Relaxed structures: GaAs0.1875Sb0.8125/AlAs on In0.625Ga0.375As0.4375P0.5625(001)

Each layer is strained to the substrate's lattice, and an alloy is one quasirandom cell.

Bulk GaAs0.1875Sb0.8125, strained in its (001) plane (GaAs0.1875Sb0.8125), relaxed in r2SCAN+rVV10:
{"group": "C2", "cell": {"a": 11.614, "b": 11.614, "c": 12.423, "beta": 90.0}, "sites": [["As", "2a", 0, 0.2446, 0], ["As", "4c", 0.0006, 0.0027, 0.7524], ["Ga", "4c", 0.115, 0.1248, 0.8755], ["Ga", "4c", 0.1192, 0.1195, 0.3678], ["Ga", "4c", 0.1193, 0.8811, 0.1322], ["Ga", "4c", 0.1202, 0.3674, 0.1158], ["Ga", "4c", 0.1203, 0.882, 0.6337], ["Ga", "4c", 0.1255, 0.6257, 0.877], ["Ga", "4c", 0.126, 0.3743, 0.6227], ["Ga", "4c", 0.1268, 0.6252, 0.3755], ["Sb", "2a", 0, 0.7548, 0], ["Sb", "2b", 0, 0.2456, 0.5], ["Sb", "2b", 0, 0.7547, 0.5], ["Sb", "4c", 0.0007, 0.4975, 0.2479], ["Sb", "4c", 0.2454, 0.0003, 0.4999], ["Sb", "4c", 0.2464, 0.9993, 0.0005], ["Sb", "4c", 0.2481, 0.2501, 0.7518], ["Sb", "4c", 0.2481, 0.2502, 0.2477]]}

Bulk AlAs, strained in its (001) plane (AlAs), relaxed in r2SCAN+rVV10:
{"group": "I-4m2", "cell": {"a": 4.106, "c": 5.522}, "sites": [["Al", "2d", 0, 0.5, 0.75], ["As", "2b", 0, 0, 0.5]]}

A superlattice of the two layers (24 Al, 29 As, 24 Ga and 19 Sb atoms), relaxed in r2SCAN:
96
Lattice="8.2123 0 0 0 8.2123 0 0 0 35.2277" pbc="T T T"
Ga 8.205 4.106 0.747
Ga 0.079 0.002 0.814
Ga 4.114 4.078 0.783
Ga 4.022 0.029 0.855
As 2.031 0.031 2.316
Sb 6.178 0.02 2.342
Sb 2.035 4.089 2.331
Sb 6.178 4.073 2.381
Ga 2.05 6.263 3.763
Ga 1.974 1.965 3.864
Ga 6.158 6.177 3.898
Ga 6.267 2.017 3.999
As 0.054 2.002 5.429
Sb 4.079 2.013 5.43
Sb 0.041 6.183 5.413
Sb 4.062 6.201 5.419
Ga 0.028 4.004 6.863
Ga 0.083 0.072 6.975
Ga 4.095 4.108 6.952
Ga 4.004 0.001 7.068
As 2.025 0.014 8.504
Sb 6.171 0.013 8.513
Sb 2.038 4.094 8.508
Sb 6.186 4.091 8.507
Ga 2.049 1.956 9.997
Ga 2.037 6.259 9.984
Ga 6.156 2.037 10.119
Ga 6.17 6.174 10.099
Sb 0.038 2.014 11.644
Sb 4.061 2.011 11.643
Sb 0.038 6.205 11.647
Sb 4.066 6.201 11.652
Ga 0.026 4.109 13.164
Ga 4.074 4.089 13.188
Ga 0.089 0.004 13.3
Ga 4.009 0.021 13.324
Sb 6.174 4.08 14.744
As 2.031 0.031 14.803
Sb 6.172 0.02 14.802
Sb 2.034 4.096 14.789
Ga 2.048 6.261 16.243
Ga 1.966 1.976 16.339
Ga 6.156 6.143 16.316
Ga 6.264 2.061 16.411
As 0.025 2.038 17.882
Sb 4.096 2.04 17.866
Sb 0.017 6.17 17.862
Sb 4.083 6.174 17.868
Al 8.211 0.092 19.394
Al 0.024 4.01 19.368
Al 4.111 0.006 19.495
Al 4.083 4.102 19.466
As 2.029 0.018 20.826
As 6.187 0.019 20.828
As 2.027 4.087 20.829
As 6.184 4.089 20.786
Al 2.05 2.052 22.226
Al 6.163 2.062 22.213
Al 2.03 6.16 22.191
Al 6.185 6.151 22.179
As 4.11 6.157 23.548
As 4.11 2.055 23.59
As 8.209 2.056 23.602
As 8.21 6.157 23.594
Al 0 4.108 24.976
Al 4.107 4.115 24.959
Al 4.109 8.204 24.956
Al 8.21 8.211 24.974
As 2.058 4.11 26.347
As 6.156 4.109 26.348
As 2.057 8.21 26.348
As 6.155 8.209 26.348
Al 2.056 2.056 27.73
Al 6.157 2.054 27.727
Al 2.055 6.157 27.733
Al 6.158 6.159 27.731
As 4.109 2.056 29.112
As 8.21 2.056 29.112
As 4.109 6.157 29.112
As 8.21 6.156 29.111
Al 4.106 0 30.486
Al 4.114 4.107 30.499
Al 8.205 4.109 30.503
Al 0.001 8.21 30.49
As 2.057 4.11 31.868
As 6.156 4.11 31.907
As 2.056 8.208 31.867
As 6.156 8.208 31.866
Al 2.053 2.055 33.235
Al 6.159 2.031 33.262
Al 2.065 6.158 33.254
Al 6.15 6.182 33.28
As 0.013 2.037 34.617
As 4.092 2.035 34.622
As 0.014 6.177 34.623
As 4.094 6.176 34.673
